Relaxed structures: TiAl(101) on BeAl2O4(100) (olivine structure)

The metal film is strained to fit the substrate, and the learned potential PET-MAD placed it. DFT then relaxed the substrate's upper half and the film's two nearest planes, with the rest of the film rigid.

The substrate's slab alone (32 Al, 16 Be and 64 O atoms), relaxed in r2SCAN+rVV10:
112
Lattice="-5.464 0 0 0 -17.6619 0 0 0 28.2776" pbc="T T F"
O -2.651 -14.331 5.5
O -0.084 -14.332 5.5
Al -4.099 -13.517 5.519
O -2.651 -9.916 5.5
O -0.084 -9.916 5.5
Al -4.099 -9.101 5.519
O -2.651 -5.5 5.5
O -0.084 -5.501 5.5
Al -4.099 -4.686 5.519
O -2.651 -1.085 5.5
O -0.084 -1.085 5.5
Al -4.099 -0.271 5.519
Be -1.367 -13.578 6.069
Be -1.367 -9.162 6.069
Be -1.367 -4.747 6.069
Be -1.367 -0.331 6.069
O -1.367 -16.492 6.333
O -1.367 -12.077 6.333
O -1.367 -7.661 6.333
O -1.367 -3.246 6.333
O -4.099 -16.512 6.449
O -4.099 -12.097 6.449
O -4.099 -7.681 6.449
O -4.099 -3.266 6.449
Al -2.664 -15.483 7.04
Al -0.07 -15.483 7.04
Al -2.664 -11.068 7.04
Al -0.07 -11.068 7.04
Al -2.664 -6.652 7.04
Al -0.07 -6.652 7.04
Al -2.664 -2.237 7.04
Al -0.07 -2.237 7.04
O -1.367 -14.34 7.7
O -1.367 -9.924 7.7
O -1.367 -5.509 7.7
O -1.367 -1.093 7.7
O -4.099 -14.484 7.851
O -4.099 -10.069 7.851
O -4.099 -5.653 7.851
O -4.099 -1.238 7.851
Be -4.099 -17.36 8.078
Be -4.099 -12.945 8.078
Be -4.099 -8.529 8.078
Be -4.099 -4.114 8.078
O -5.369 -16.573 8.639
O -2.829 -16.573 8.639
O -5.369 -12.158 8.639
O -2.829 -12.158 8.639
O -5.369 -7.742 8.639
O -2.829 -7.742 8.639
O -5.369 -3.327 8.639
O -2.829 -3.327 8.639
Al -1.366 -17.638 9.202
Al -1.366 -13.223 9.202
Al -1.366 -8.807 9.202
Al -1.366 -4.392 9.202
Al -4.099 -15.436 9.655
Al -4.099 -11.02 9.655
Al -4.099 -6.605 9.655
Al -4.099 -2.189 9.655
O -2.637 -14.367 10.2
O -0.097 -14.367 10.2
O -2.637 -9.952 10.2
O -0.097 -9.952 10.2
O -2.637 -5.536 10.2
O -0.097 -5.537 10.2
O -2.637 -1.121 10.2
O -0.097 -1.121 10.2
Be -1.367 -15.155 10.757
Be -1.367 -10.74 10.757
Be -1.367 -6.324 10.757
Be -1.367 -1.909 10.757
O -1.367 -16.694 10.988
O -1.367 -12.278 10.988
O -1.367 -7.863 10.988
O -1.367 -3.447 10.988
O -4.099 -16.553 11.142
O -4.099 -12.137 11.142
O -4.099 -7.722 11.142
O -4.099 -3.306 11.142
Al -5.397 -13.279 11.8
Al -2.801 -13.279 11.799
Al -5.397 -8.864 11.8
Al -2.801 -8.864 11.799
Al -5.397 -4.448 11.8
Al -2.801 -4.448 11.799
Al -5.397 -0.033 11.8
Al -2.801 -0.033 11.799
O -1.367 -14.307 12.392
O -1.367 -9.891 12.392
O -1.367 -5.476 12.392
O -1.367 -1.06 12.392
O -4.099 -14.289 12.505
O -4.099 -9.873 12.505
O -4.099 -5.458 12.505
O -4.099 -1.042 12.505
Be -4.099 -15.789 12.776
Be -4.099 -11.373 12.776
Be -4.099 -6.958 12.776
Be -4.099 -2.543 12.776
O -5.383 -16.543 13.341
O -2.815 -16.543 13.341
Al -1.367 -15.729 13.319
O -5.383 -12.127 13.341
O -2.815 -12.127 13.341
Al -1.367 -11.313 13.319
O -5.383 -7.712 13.341
O -2.815 -7.712 13.341
Al -1.367 -6.898 13.319
O -5.383 -3.296 13.341
O -2.815 -3.296 13.341
Al -1.367 -2.482 13.319

The strained film alone (28 Al and 28 Ti atoms), relaxed in r2SCAN+rVV10:
56
Lattice="-5.464 0 0 0 -17.6619 0 0 0 28.2776" pbc="T T F"
Al -3.56 -15.743 15.537
Al -5.121 -13.22 15.537
Al -1.218 -10.697 15.537
Al -2.779 -8.174 15.537
Al -4.34 -5.651 15.537
Al -0.437 -3.128 15.537
Al -1.998 -0.605 15.537
Ti -0.817 -15.729 15.678
Ti -2.378 -13.205 15.678
Ti -3.94 -10.682 15.678
Ti -0.037 -8.159 15.678
Ti -1.598 -5.636 15.678
Ti -3.159 -3.113 15.678
Ti -4.72 -0.59 15.678
Al -4.862 -16.597 17.891
Ti -2.13 -16.599 17.906
Ti -3.691 -14.076 17.906
Al -0.959 -14.074 17.891
Ti -5.252 -11.553 17.906
Al -2.52 -11.551 17.891
Al -4.082 -9.028 17.891
Ti -1.349 -9.03 17.906
Ti -2.91 -6.506 17.906
Al -0.179 -6.505 17.891
Ti -4.471 -3.983 17.906
Al -1.74 -3.982 17.891
Al -3.301 -1.459 17.891
Ti -0.569 -1.46 17.906
Ti -3.475 -17.485 20.192
Al -0.743 -17.484 20.192
Ti -5.036 -14.961 20.192
Al -2.304 -14.961 20.192
Al -3.865 -12.438 20.192
Ti -1.134 -12.438 20.192
Al -5.427 -9.915 20.192
Ti -2.695 -9.915 20.192
Ti -4.256 -7.392 20.192
Al -1.524 -7.392 20.192
Al -3.085 -4.869 20.192
Ti -0.353 -4.869 20.192
Al -4.646 -2.346 20.192
Ti -1.914 -2.346 20.192
Al -3.567 -15.778 22.5
Ti -0.835 -15.778 22.5
Al -5.129 -13.255 22.5
Ti -2.397 -13.255 22.5
Ti -3.958 -10.732 22.5
Al -1.226 -10.732 22.5
Al -2.787 -8.209 22.5
Ti -0.055 -8.209 22.5
Al -4.348 -5.685 22.5
Ti -1.616 -5.685 22.5
Ti -3.177 -3.162 22.5
Al -0.445 -3.162 22.5
Ti -4.738 -0.639 22.5
Al -2.006 -0.639 22.5
